Relaxed structures from a DFT study of As on Ga's site in InGaAs2 (P-4m2)

They can include metastable forms and reference structures, such as a clean host or a free molecule. Learned potentials proposed many of the starting structures, and made any amorphous part.

The perfect supercell (128 As, 64 Ga and 64 In atoms), relaxed in HSE06:
256
Lattice="-16.6389 0 11.8529 16.6389 0 11.8529 0 16.6389 -11.8529" pbc="T T T"
As -0.001 14.559 -10.258
Ga -2.08 14.559 -8.889
Ga 2.079 14.559 -8.889
In -0.001 8.319 -5.926
In -4.16 12.479 -5.926
In -0.001 12.479 -5.926
In 4.159 12.479 -5.926
As -0.001 6.24 -4.331
As -4.16 10.399 -4.331
As -0.001 10.399 -4.331
As 4.159 10.399 -4.331
As -8.32 14.559 -4.331
As -4.16 14.559 -4.331
As -0.001 14.559 -4.331
As 4.159 14.559 -4.331
As 8.319 14.559 -4.331
Ga -2.08 6.24 -2.963
Ga 2.079 6.24 -2.963
Ga -6.24 10.399 -2.963
Ga -2.08 10.399 -2.963
Ga 2.079 10.399 -2.963
Ga 6.239 10.399 -2.963
Ga -10.4 14.559 -2.963
Ga -6.24 14.559 -2.963
Ga -2.081 14.559 -2.963
Ga 2.079 14.559 -2.963
Ga 6.239 14.559 -2.963
Ga 10.399 14.559 -2.963
As -2.08 8.319 -1.594
As 2.079 8.32 -1.595
As -6.24 12.479 -1.595
As -2.08 12.479 -1.595
As 2.079 12.479 -1.595
As 6.239 12.479 -1.595
In -0.001 0 0
In -4.16 4.16 0
In 0 4.16 0
In 4.159 4.16 0
In -8.32 8.319 0
In -4.16 8.319 0.001
In 0 8.319 0
In 4.159 8.32 0
In 8.319 8.319 0
In -12.48 12.479 0
In -8.32 12.479 0
In -4.16 12.479 0
In -0.001 12.479 0
In 4.159 12.479 0
In 8.319 12.479 0
In 12.479 12.479 0
As -4.16 2.08 1.596
As -0.001 2.08 1.595
As 4.159 2.08 1.595
As -8.32 6.24 1.595
As -4.16 6.24 1.595
As 0 6.24 1.595
As 4.159 6.24 1.595
As 8.319 6.24 1.595
As -12.48 10.399 1.595
As -8.32 10.399 1.595
As -4.16 10.399 1.595
As 0 10.399 1.595
As 4.159 10.399 1.595
As 8.319 10.399 1.595
As 12.479 10.399 1.595
As -12.48 14.559 1.595
As -8.32 14.559 1.595
As -4.16 14.559 1.595
As -0.001 14.559 1.595
As 4.159 14.559 1.595
As 8.319 14.559 1.595
As 12.478 14.559 1.595
Ga -6.24 2.08 2.964
Ga -2.08 2.08 2.964
Ga 2.079 2.08 2.963
Ga 6.239 2.08 2.963
Ga -10.4 6.24 2.963
Ga -6.24 6.24 2.964
Ga -2.08 6.24 2.963
Ga 2.08 6.24 2.963
Ga 6.239 6.24 2.963
Ga 10.399 6.239 2.963
Ga -14.56 10.399 2.964
Ga -10.4 10.399 2.963
Ga -6.24 10.399 2.963
Ga -2.08 10.4 2.963
Ga 2.079 10.4 2.964
Ga 6.239 10.399 2.964
Ga 10.399 10.399 2.963
Ga 14.558 10.399 2.963
Ga -10.4 14.559 2.963
Ga -6.24 14.559 2.963
Ga -2.08 14.559 2.963
Ga 2.079 14.559 2.963
Ga 6.239 14.559 2.964
Ga 10.399 14.559 2.964
As -2.08 0 4.332
As 2.079 0 4.332
As -6.24 4.16 4.332
As -2.08 4.16 4.332
As 2.079 4.16 4.332
As 6.239 4.16 4.332
As -10.4 8.319 4.332
As -6.24 8.319 4.332
As -2.081 8.32 4.332
As 2.079 8.32 4.332
As 6.239 8.319 4.332
As 10.399 8.319 4.332
As -14.56 12.479 4.332
As -10.4 12.479 4.332
As -6.24 12.479 4.332
As -2.081 12.479 4.332
As 2.079 12.479 4.332
As 6.239 12.479 4.332
As 10.399 12.479 4.332
As 14.558 12.479 4.332
In -8.32 0 5.927
In -4.16 0 5.927
In -0.001 0 5.927
In 4.159 0 5.927
In 8.319 0 5.927
In -12.48 4.16 5.927
In -8.32 4.16 5.927
In -4.16 4.16 5.927
In 0 4.16 5.927
In 4.159 4.16 5.927
In 8.319 4.16 5.927
In 12.479 4.16 5.927
In -12.48 8.319 5.927
In -8.32 8.319 5.927
In -4.16 8.32 5.927
In -0.001 8.32 5.927
In 4.159 8.32 5.927
In 8.319 8.319 5.927
In 12.479 8.319 5.927
In -8.32 12.479 5.927
In -4.161 12.479 5.926
In -0.001 12.479 5.927
In 4.159 12.479 5.927
In 8.319 12.479 5.927
As -12.48 2.08 7.522
As -8.32 2.08 7.522
As -4.16 2.08 7.522
As -0.001 2.08 7.522
As 4.159 2.08 7.522
As 8.319 2.08 7.522
As 12.479 2.08 7.522
As -12.48 6.24 7.522
As -8.32 6.24 7.522
As -4.16 6.24 7.521
As 0 6.24 7.522
As 4.159 6.24 7.522
As 8.319 6.24 7.522
As 12.479 6.239 7.522
As -8.32 10.399 7.522
As -4.16 10.4 7.522
As -0.001 10.399 7.522
As 4.159 10.399 7.522
As 8.319 10.399 7.522
As -4.16 14.559 7.522
As -0.001 14.559 7.522
As 4.159 14.559 7.522
Ga -14.56 2.08 8.89
Ga -10.4 2.08 8.89
Ga -6.24 2.08 8.89
Ga -2.08 2.08 8.89
Ga 2.079 2.08 8.89
Ga 6.239 2.08 8.89
Ga 10.399 2.08 8.89
Ga 14.558 2.08 8.89
Ga -10.4 6.24 8.89
Ga -6.24 6.24 8.89
Ga -2.08 6.24 8.89
Ga 2.079 6.24 8.89
Ga 6.239 6.239 8.89
Ga 10.399 6.24 8.89
Ga -6.24 10.399 8.89
Ga -2.08 10.399 8.89
Ga 2.079 10.399 8.89
Ga 6.239 10.399 8.89
Ga -2.081 14.559 8.89
Ga 2.079 14.559 8.89
As -10.4 0 10.258
As -6.24 0 10.258
As -2.08 0 10.258
As 2.079 0 10.258
As 6.239 0 10.258
As 10.399 0 10.258
As -14.559 4.16 10.258
As -10.4 4.16 10.258
As -6.24 4.16 10.258
As -2.08 4.16 10.258
As 2.079 4.16 10.258
As 6.239 4.16 10.258
As 10.399 4.16 10.258
As 14.558 4.16 10.259
As -10.4 8.319 10.258
As -6.24 8.319 10.258
As -2.08 8.319 10.258
As 2.079 8.32 10.258
As 6.239 8.319 10.258
As 10.399 8.319 10.258
As -6.24 12.479 10.258
As -2.081 12.479 10.258
As 2.079 12.479 10.258
As 6.239 12.479 10.258
In -12.48 0 11.853
In -8.32 0 11.853
In -4.16 0 11.853
In -0.001 0 11.853
In 4.159 0 11.853
In 8.319 0 11.853
In 12.479 0 11.853
In -8.32 4.16 11.853
In -4.16 4.16 11.853
In -0.001 4.16 11.853
In 4.159 4.16 11.853
In 8.319 4.16 11.853
In -4.16 8.319 11.853
In -0.001 8.32 11.853
In 4.159 8.32 11.853
In -0.001 12.479 11.853
As -8.32 2.08 13.448
As -4.16 2.08 13.448
As -0.001 2.08 13.448
As 4.159 2.08 13.448
As 8.319 2.08 13.448
As -4.16 6.24 13.448
As -0.001 6.24 13.448
As 4.159 6.24 13.448
As -0.001 10.399 13.448
Ga -6.24 2.08 14.816
Ga -2.08 2.08 14.816
Ga 2.079 2.08 14.816
Ga 6.239 2.08 14.817
Ga -2.08 6.24 14.816
Ga 2.079 6.24 14.816
As -10.4 0 16.185
As -6.24 0 16.185
As -2.081 0 16.185
As 2.079 0 16.185
As 6.239 0 16.185
As 10.399 0 16.185
As -6.24 4.16 16.185
As -2.08 4.16 16.185
As 2.079 4.16 16.185
As 6.239 4.16 16.185
As -2.081 8.319 16.185
As 2.079 8.319 16.185
In -4.161 0 17.78
In -0.001 0 17.78
In 4.159 0 17.78
In -0.001 4.16 17.78
As -0.001 2.08 19.375
As -2.081 0 22.111
As 2.079 0 22.111

A periodic cell (129 As, 63 Ga and 64 In atoms, charge +2), relaxed in HSE06:
256
Lattice="-16.6389 0 11.8529 16.6389 0 11.8529 0 16.6389 -11.8529" pbc="T T T"
As -0.017 14.542 -10.266
As -2.097 16.623 -7.513
In -0.009 12.477 -5.932
In -4.186 16.636 -5.908
In 8.344 16.636 -5.908
As -0.003 6.243 -4.34
As -4.161 10.398 -4.331
As -0.001 10.403 -4.335
As 4.159 10.403 -4.335
As -8.326 14.563 -4.326
As -4.166 14.554 -4.327
As 0.009 14.56 -4.34
As 4.149 14.56 -4.34
As 8.324 14.554 -4.327
Ga -2.073 6.244 -2.962
Ga -6.24 10.399 -2.963
Ga -2.082 10.406 -2.969
Ga 2.079 10.412 -2.972
Ga 6.24 10.407 -2.969
Ga -6.248 14.558 -2.957
Ga -2.085 14.567 -2.964
Ga 2.079 14.567 -2.957
Ga 6.244 14.567 -2.965
Ga 10.406 14.558 -2.957
As -2.085 8.324 -1.599
As 2.079 8.329 -1.604
As -6.239 12.478 -1.595
As -2.077 12.484 -1.601
As 2.079 12.485 -1.598
As 6.235 12.485 -1.601
As -2.084 16.637 -1.586
As 2.079 16.637 -1.582
As 6.242 16.637 -1.586
In -4.162 4.168 0.006
In 0.026 4.218 -0.035
In 4.132 4.218 -0.035
In -4.163 8.328 -0.002
In -0.004 8.345 -0.018
In 4.162 8.345 -0.018
In 8.322 8.328 -0.002
In -8.317 12.471 -0.002
In -4.159 12.483 -0.004
In -0.001 12.485 -0.002
In 4.159 12.486 -0.002
In 8.317 12.483 -0.004
In -12.507 16.58 -0.035
In -8.318 16.631 0.005
In -4.167 16.637 0.007
In 8.325 16.637 0.007
In 12.476 16.631 0.006
As -4.14 2.08 1.593
As 0.007 2.08 1.585
As 4.152 2.08 1.585
As -8.32 6.242 1.596
As -4.167 6.246 1.595
As 8.326 6.246 1.595
As -0.017 6.256 1.587
As 4.176 6.256 1.587
As -12.478 10.396 1.594
As -8.319 10.396 1.592
As -4.162 10.403 1.592
As -0.003 10.403 1.594
As 4.161 10.403 1.594
As 8.32 10.403 1.592
As 12.477 10.396 1.592
As -12.463 14.542 1.587
As -8.313 14.553 1.595
As -4.16 14.557 1.596
As -0.002 14.557 1.598
As 4.16 14.557 1.598
As 8.319 14.557 1.596
As 12.472 14.553 1.595
Ga 2.079 6.276 2.89
Ga -14.56 14.523 2.89
Ga -6.235 2.08 2.973
Ga -2.117 2.08 3.036
As 2.079 2.08 2.963
Ga 6.276 2.08 3.036
Ga -10.399 6.241 2.963
Ga -6.246 6.245 2.968
Ga 10.405 6.245 2.968
Ga -2.099 6.259 2.963
Ga 6.258 6.259 2.963
Ga -10.395 10.393 2.959
Ga -6.24 10.4 2.963
Ga -2.086 10.406 2.959
Ga 2.079 10.394 2.953
Ga 6.244 10.406 2.959
Ga 10.399 10.399 2.963
Ga -10.381 14.54 2.963
Ga 14.539 14.54 2.963
Ga -6.234 14.554 2.968
Ga -2.082 14.558 2.963
Ga 2.079 14.553 2.961
Ga 6.24 14.558 2.963
Ga 10.392 14.554 2.968
As 2.079 0.008 4.342
As -6.244 4.162 4.332
As -2.097 4.176 4.34
As 2.079 4.152 4.342
As 6.256 4.176 4.34
As -10.398 8.32 4.33
As -6.244 8.321 4.334
As -2.087 8.326 4.332
As 2.079 8.298 4.334
As 6.245 8.326 4.332
As 10.402 8.321 4.334
As -14.56 12.5 4.334
As -10.394 12.473 4.332
As -6.236 12.478 4.334
As -2.083 12.479 4.33
As 2.079 12.468 4.33
As 6.241 12.479 4.33
As 10.395 12.478 4.334
As 14.552 12.473 4.332
As -10.383 16.623 4.339
As -6.236 16.637 4.332
As 2.079 16.635 4.326
As 10.395 16.637 4.332
In -8.326 4.16 5.929
In -4.186 4.163 5.945
In 8.344 4.163 5.945
In 12.485 4.16 5.929
In -12.478 8.326 5.919
In -8.324 8.318 5.93
In -4.168 8.323 5.929
In -0.009 8.322 5.921
In 4.167 8.322 5.921
In 8.327 8.323 5.929
In 12.482 8.318 5.931
In 16.636 8.326 5.919
In -12.472 12.477 5.921
In -8.312 12.476 5.929
In -4.157 12.481 5.931
In -0.003 12.473 5.919
In 4.161 12.473 5.919
In 8.315 12.481 5.931
In 12.47 12.476 5.929
In 0 16.635 5.916
In 4.159 16.635 5.916
In -0.06 0.027 5.962
In 4.218 0.027 5.962
In -0.059 4.133 5.962
In 4.218 4.133 5.962
As -12.477 2.08 7.508
As -8.326 2.08 7.525
As -4.17 2.08 7.53
As 8.328 2.08 7.53
As 12.484 2.08 7.525
As -12.477 6.243 7.513
As -8.325 6.236 7.527
As -4.165 6.245 7.526
As 0.009 6.239 7.513
As 4.149 6.239 7.513
As 8.324 6.245 7.526
As 12.484 6.236 7.527
As -8.319 10.398 7.522
As -4.162 10.4 7.522
As -0.001 10.396 7.518
As 4.159 10.396 7.518
As 8.32 10.4 7.522
As -4.155 14.563 7.527
As -0.003 14.555 7.512
As 4.162 14.556 7.512
As -0.007 2.08 7.561
As 4.165 2.08 7.561
Ga -10.408 2.08 8.884
Ga -6.253 2.08 8.898
Ga -2.107 2.08 8.917
Ga 2.079 2.08 8.925
Ga 6.265 2.08 8.917
Ga 10.411 2.08 8.898
Ga -10.407 6.244 8.891
Ga -6.247 6.241 8.895
Ga -2.085 6.232 8.889
Ga 2.079 6.232 8.896
Ga 6.244 6.232 8.889
Ga 10.406 6.241 8.896
Ga -14.56 6.266 8.863
Ga -6.24 10.4 8.89
Ga -2.082 10.392 8.884
Ga 2.079 10.387 8.881
Ga 6.24 10.392 8.884
Ga 2.079 14.533 8.863
Ga -2.073 14.555 8.891
Ga 6.231 14.555 8.891
As -14.56 4.166 10.218
As 2.079 12.47 10.249
As 2.079 16.633 10.218
As -10.401 0.01 10.267
As -6.244 0 10.262
As 10.402 0 10.262
As 14.559 4.15 10.267
As -10.401 4.15 10.267
As -6.244 4.16 10.262
As -2.084 4.162 10.267
As 2.079 4.162 10.271
As 6.242 4.162 10.267
As 10.402 4.16 10.262
As -10.395 8.325 10.253
As -6.239 8.321 10.258
As -2.077 8.314 10.252
As 2.079 8.314 10.255
As 6.235 8.314 10.253
As 10.398 8.321 10.258
As -6.241 12.478 10.258
As -2.085 12.474 10.253
As 6.244 12.474 10.253
In -4.159 8.316 11.849
In 8.317 8.316 11.849
In -0.004 12.454 11.835
In 4.162 12.454 11.835
In 0.026 16.58 11.818
In -0.005 0 11.863
In 4.163 0 11.863
In -8.318 4.168 11.858
In -4.167 4.162 11.86
In -0.005 4.16 11.863
In 4.163 4.16 11.863
In 8.325 4.162 11.86
In -0.001 8.313 11.851
In 4.159 8.313 11.851
In -4.163 12.471 11.851
As -8.341 2.08 13.445
As -4.171 2.08 13.45
As 8.329 2.08 13.45
As -4.16 6.242 13.449
As -0.003 10.396 13.447
As -0.004 2.08 13.453
As 4.163 2.08 13.453
As -0.002 6.242 13.451
As 4.16 6.242 13.451
Ga -6.245 2.08 14.826
Ga -2.087 2.08 14.818
Ga 2.079 2.08 14.816
Ga 6.245 2.08 14.818
Ga -2.082 6.241 14.816
Ga 2.079 6.246 14.814
Ga -2.086 10.393 14.812
Ga 2.079 10.405 14.806
As -2.083 -0.001 16.182
As 6.241 -0.001 16.182
As -6.236 4.162 16.185
As -2.083 4.161 16.182
As 2.079 4.164 16.179
As 6.241 4.161 16.182
As -2.083 8.32 16.183
As 2.079 8.331 16.182
In -4.154 0 17.782
In 8.312 0 17.782
In 0 4.164 17.769
In 4.159 4.164 17.769
As -0.003 2.08 19.361
Ga -2.072 2.08 20.737
Ga 2.079 2.08 20.707
As -2.08 0.01 22.12

A periodic cell (129 As, 63 Ga and 64 In atoms, charge +1, net moment 1 μB), relaxed in HSE06:
256
Lattice="-16.6389 0 11.8529 16.6389 0 11.8529 0 16.6389 -11.8529" pbc="T T T"
As -0.01 14.547 -10.26
As -2.093 16.63 -7.519
As 2.079 16.576 -7.485
In -0.006 12.476 -5.928
In -4.176 16.637 -5.917
As -0.002 6.241 -4.334
As -4.161 10.399 -4.331
As -0.001 10.399 -4.332
As 4.16 10.399 -4.332
As -8.321 14.559 -4.331
As -4.163 14.556 -4.329
As 0 14.553 -4.33
As 4.158 14.553 -4.33
As 8.321 14.556 -4.329
Ga -2.081 6.245 -2.966
Ga 2.079 6.253 -2.974
Ga -6.24 10.4 -2.963
Ga -2.082 10.403 -2.965
Ga 2.079 10.405 -2.967
Ga 6.241 10.403 -2.965
Ga -6.243 14.558 -2.961
Ga -2.085 14.559 -2.96
Ga 2.079 14.562 -2.959
Ga 6.244 14.559 -2.96
Ga 10.402 14.558 -2.961
As -2.084 8.322 -1.597
As 2.079 8.325 -1.598
As -6.24 12.479 -1.595
As -2.081 12.48 -1.595
As 2.079 12.482 -1.595
As 6.239 12.48 -1.595
In -4.164 4.165 0.002
In 0.005 4.2 -0.025
In 4.154 4.2 -0.025
In -8.32 8.319 0
In -4.162 8.324 -0.001
In -0.003 8.335 -0.009
In 4.161 8.335 -0.009
In 8.321 8.324 -0.001
In -8.318 12.475 -0.001
In -4.161 12.48 0
In -0.002 12.484 -0.001
In 4.16 12.484 -0.001
In 8.319 12.48 0
In 12.477 12.475 -0.001
In -12.485 16.599 -0.025
In -8.316 16.634 0.002
In 12.475 16.634 0.002
As -4.172 2.08 1.591
As -0.065 2.08 1.559
As 4.224 2.08 1.559
As -8.321 6.241 1.596
As -4.165 6.243 1.595
As 8.323 6.243 1.595
As -0.01 6.252 1.593
As 4.168 6.252 1.593
As -12.479 10.395 1.595
As -8.319 10.398 1.595
As -4.161 10.401 1.595
As -0.002 10.404 1.595
As 4.16 10.404 1.595
As 8.32 10.401 1.595
As 12.478 10.398 1.595
As -12.471 14.547 1.593
As -8.315 14.556 1.595
As -4.159 14.559 1.596
As -0.001 14.56 1.596
As 4.159 14.56 1.596
As 8.318 14.559 1.596
As 12.474 14.556 1.595
Ga 2.079 6.289 2.927
Ga -14.56 14.511 2.927
Ga -2.13 2.08 3
As 2.079 2.08 2.963
Ga 6.288 2.08 3
Ga -10.4 6.24 2.963
Ga -6.245 6.242 2.966
Ga 10.403 6.242 2.966
Ga -2.092 6.252 2.963
Ga 6.251 6.252 2.963
Ga -10.398 10.395 2.961
Ga -6.24 10.4 2.963
Ga -2.083 10.404 2.961
Ga 2.079 10.411 2.959
Ga 6.241 10.404 2.961
Ga 10.399 10.4 2.963
Ga -10.388 14.548 2.963
Ga 14.547 14.548 2.963
Ga -6.236 14.557 2.966
Ga -2.08 14.56 2.963
Ga 2.079 14.562 2.962
Ga 6.239 14.56 2.963
Ga 10.394 14.557 2.966
As -6.245 4.161 4.332
As -2.093 4.169 4.334
As 6.251 4.169 4.334
As -10.399 8.319 4.331
As -6.242 8.321 4.332
As -2.084 8.324 4.332
As 2.079 8.331 4.336
As 6.242 8.324 4.332
As 10.4 8.321 4.332
As -14.56 12.468 4.336
As -10.397 12.475 4.332
As -6.239 12.479 4.332
As -2.081 12.48 4.331
As 2.079 12.484 4.332
As 6.24 12.48 4.331
As 10.397 12.479 4.332
As 14.555 12.475 4.332
As -10.388 16.63 4.334
As 2.079 4.224 4.368
In -8.324 4.161 5.928
In -4.176 4.163 5.935
In 8.334 4.163 5.935
In 12.483 4.161 5.928
In -12.479 8.321 5.924
In -8.321 8.32 5.927
In -4.165 8.322 5.928
In -0.006 8.324 5.925
In 4.164 8.324 5.925
In 8.323 8.322 5.928
In 12.479 8.32 5.927
In 16.637 8.321 5.924
In -12.475 12.476 5.925
In -8.316 12.478 5.928
In -4.16 12.479 5.927
In -0.002 12.478 5.924
In 4.16 12.478 5.924
In 8.318 12.479 5.927
In 12.474 12.478 5.928
In -8.305 16.637 5.935
In 0 16.637 5.923
In 4.159 16.637 5.923
In -0.041 0.006 5.951
In 4.199 0.006 5.951
In -0.041 4.155 5.951
In 4.199 4.155 5.951
As -12.479 2.08 7.517
As -8.322 2.08 7.522
As -4.165 2.08 7.524
As -0.003 2.08 7.538
As 4.161 2.08 7.538
As 8.324 2.08 7.524
As 12.481 2.08 7.522
As -12.479 6.241 7.519
As -8.321 6.24 7.522
As -4.163 6.243 7.524
As 0 6.246 7.523
As 4.158 6.246 7.523
As 8.321 6.243 7.524
As 12.479 6.24 7.522
As -8.319 10.399 7.522
As -4.161 10.4 7.522
As -0.001 10.4 7.521
As 4.16 10.4 7.521
As 8.32 10.4 7.522
As -4.16 14.559 7.522
As -0.002 14.558 7.519
As 4.16 14.558 7.519
Ga -10.403 2.08 8.886
Ga -6.246 2.08 8.894
Ga -2.093 2.08 8.901
Ga 2.079 2.08 8.906
Ga 6.252 2.08 8.901
Ga 10.404 2.08 8.894
Ga -10.4 6.245 8.887
Ga -6.243 6.242 8.892
Ga -2.085 6.24 8.893
Ga 2.079 6.237 8.893
Ga 6.244 6.24 8.893
Ga 10.402 6.242 8.892
Ga -6.24 10.4 8.89
Ga -2.082 10.397 8.888
Ga 2.079 10.394 8.886
Ga 6.241 10.397 8.888
Ga 2.079 14.546 8.879
Ga -2.081 14.554 8.887
Ga 6.239 14.554 8.887
As -14.56 4.162 10.242
As 2.079 16.637 10.242
As -10.394 0.001 10.256
As -6.24 0 10.259
As -2.082 -0.001 10.26
As 2.079 -0.001 10.263
As 6.24 -0.001 10.26
As 10.398 0 10.259
As -10.394 4.159 10.256
As -6.24 4.161 10.259
As -2.082 4.161 10.26
As 2.079 4.161 10.263
As 6.24 4.161 10.26
As 10.398 4.161 10.259
As 14.552 4.159 10.256
As -10.397 8.322 10.256
As -6.24 8.321 10.258
As -2.081 8.319 10.258
As 2.079 8.317 10.257
As 6.239 8.319 10.258
As 10.398 8.321 10.258
As -6.241 12.479 10.258
As -2.084 12.477 10.256
As 2.079 12.475 10.255
As 6.242 12.477 10.256
In -0.003 12.464 11.844
In 4.161 12.464 11.844
In 0.005 16.599 11.828
In -4.162 -0.001 11.856
In -0.003 0.001 11.857
In 4.161 0.001 11.857
In 8.32 -0.001 11.856
In -8.316 4.165 11.855
In -4.162 4.161 11.856
In -0.003 4.16 11.857
In 4.161 4.16 11.857
In 8.32 4.161 11.856
In -4.161 8.319 11.853
In -0.001 8.315 11.852
In 4.16 8.315 11.852
As -8.309 2.08 13.444
As -4.156 2.08 13.448
As 0 2.08 13.449
As 4.158 2.08 13.449
As 8.314 2.08 13.448
As -4.159 6.241 13.449
As -0.001 6.239 13.449
As 4.159 6.239 13.449
As -0.002 10.395 13.448
Ga -6.229 2.08 14.821
Ga -2.078 2.08 14.817
Ga 2.079 2.08 14.816
Ga 6.236 2.08 14.817
Ga 10.387 2.08 14.821
Ga -2.08 6.24 14.816
Ga 2.079 6.237 14.815
Ga -2.083 10.395 14.814
Ga 2.079 10.388 14.812
As -6.236 -0.001 16.185
As -2.08 0 16.184
As 2.079 0.001 16.184
As 6.238 0 16.184
As 10.394 -0.001 16.185
As -6.236 4.161 16.185
As -2.08 4.16 16.184
As 2.079 4.159 16.184
As 6.238 4.16 16.184
As -2.081 8.319 16.184
As 2.079 8.315 16.185
In -4.156 0 17.781
In 8.314 0 17.781
In 0 4.162 17.776
In 4.159 4.162 17.776
As -0.002 2.08 19.37
Ga -2.078 2.08 20.739
Ga 2.079 2.08 20.726
As -2.087 0.001 22.109
